Relaxed structures from a DFT study of the aqueous cleavage of the Si-Sn bond of SiH3-SnH3 (a cluster model of SiGeSn) by F⁻; 3 further explicit waters

They can include metastable forms and fragments. Learned potentials proposed many of the starting structures.

The reactants' complex (1 F, 12 H, 3 O, 1 Si and 1 Sn atoms, charge -1, singlet), relaxed in B3LYP-D4 in a continuum of water:
18
pbc="F F F"
Si 0.835 0.873 1.699
Sn 2.019 1.462 -0.512
F -1.563 -1.524 -0.968
O 0.806 -2.369 -0.345
O -1.794 0.867 -1.942
O -2.902 -1.521 1.251
H -0.538 0.371 1.442
H 0.74 2.081 2.56
H 1.596 -0.169 2.437
H 2.464 0.05 -1.385
H 0.995 2.398 -1.526
H 3.448 2.371 -0.229
H 1.429 -1.727 -0.717
H -0.096 -2.025 -0.601
H -0.941 1.307 -1.813
H -1.672 -0.049 -1.563
H -2.447 -0.878 1.813
H -2.381 -1.518 0.399

The products' complex (1 F, 12 H, 3 O, 1 Si and 1 Sn atoms, charge -1, singlet), relaxed in B3LYP-D4 in a continuum of water:
18
pbc="F F F"
Si 1.076 -1.413 0.643
Sn -1.233 2.065 -0.781
F 2.551 -0.412 0.16
O -2.51 -0.858 1.841
O 2.652 1.302 -1.878
O -0.357 -2.346 1.212
H 1.947 -2.618 0.527
H 0.412 -0.917 -0.598
H 1.031 -0.609 1.893
H -0.316 1.839 -2.211
H -0.207 2.007 0.584
H -2.017 3.587 -0.854
H -2.594 -0.225 1.111
H -2.415 0.829 -0.677
H 1.734 1.564 -2.045
H 2.59 0.667 -1.125
H -1.718 -1.411 1.596
H -0.628 -3.049 0.602

An intermediate (1 F, 12 H, 3 O, 1 Si and 1 Sn atoms, charge -1, singlet), relaxed in B3LYP-D4 in a continuum of water:
18
pbc="F F F"
Si -0.154 -1.404 -2.144
Sn 1.093 2.896 1.762
F 0.244 -1.555 -3.798
O 1.483 -1.118 1.481
O -0.679 -1.294 -0.126
O -2.16 0.895 0.42
H 0.551 -2.628 -1.704
H -1.62 -1.427 -2.336
H 0.509 -0.098 -1.939
H -0.677 2.506 1.876
H 1.171 2.152 0.12
H 1.5 1.298 2.526
H 1.489 -0.194 1.827
H 2.291 -1.18 0.947
H 0.114 -1.237 0.474
H -1.233 -0.492 0.082
H -1.571 1.499 0.932
H -2.349 1.38 -0.399

An intermediate (1 F, 12 H, 3 O, 1 Si and 1 Sn atoms, charge -1, singlet), relaxed in B3LYP-D4 in a continuum of water:
18
pbc="F F F"
Si 1.408 -0.976 -0.456
Sn 2.286 2.576 -0.82
F 0.817 -2.576 -0.298
O -1.03 1.523 1.218
O -1.921 -2.794 0.406
O -2.643 -0.178 -0.232
H 2.776 -1.326 -0.896
H 0.44 -0.52 -1.476
H 1.207 -0.567 0.949
H 0.502 2.758 -0.557
H 2.079 0.739 -0.648
H 2.568 2.665 0.959
H -0.414 1.979 0.599
H -0.446 0.989 1.778
H -2.191 -1.873 0.185
H -0.973 -2.82 0.18
H -2.053 0.438 0.269
H -2.412 -0.036 -1.162

An intermediate (1 F, 12 H, 3 O, 1 Si and 1 Sn atoms, charge -1, singlet), relaxed in B3LYP-D4 in a continuum of water:
18
pbc="F F F"
Si -0.881 -0.607 0.918
Sn -2.578 -0.383 3.435
F 0.083 -0.734 -0.516
O -0.317 0.646 -2.996
O 2.78 -0.157 -0.91
O 2.412 1.293 -3.228
H -1.587 -1.893 0.776
H 0.236 -0.518 1.877
H -1.592 0.631 0.549
H -4.36 -0.316 3.346
H -2.543 -1.623 4.718
H -2.439 0.997 4.558
H -0.277 0.151 -2.158
H 0.618 0.903 -3.158
H 3.094 0.376 -0.163
H 1.852 -0.376 -0.689
H 2.859 0.823 -3.948
H 2.64 0.785 -2.411

A reactant or product on its own (6 H, 1 Si and 1 Sn atoms, singlet), relaxed in B3LYP-D4 in a continuum of water:
8
pbc="F F F"
Si -0.126 -1.094 -0.735
Sn 0.119 1.036 0.696
H -1.52 -1.23 -1.232
H 0.788 -1.042 -1.906
H 0.206 -2.301 0.067
H -0.261 2.438 -0.22
H 1.726 1.204 1.277
H -0.932 0.989 2.053
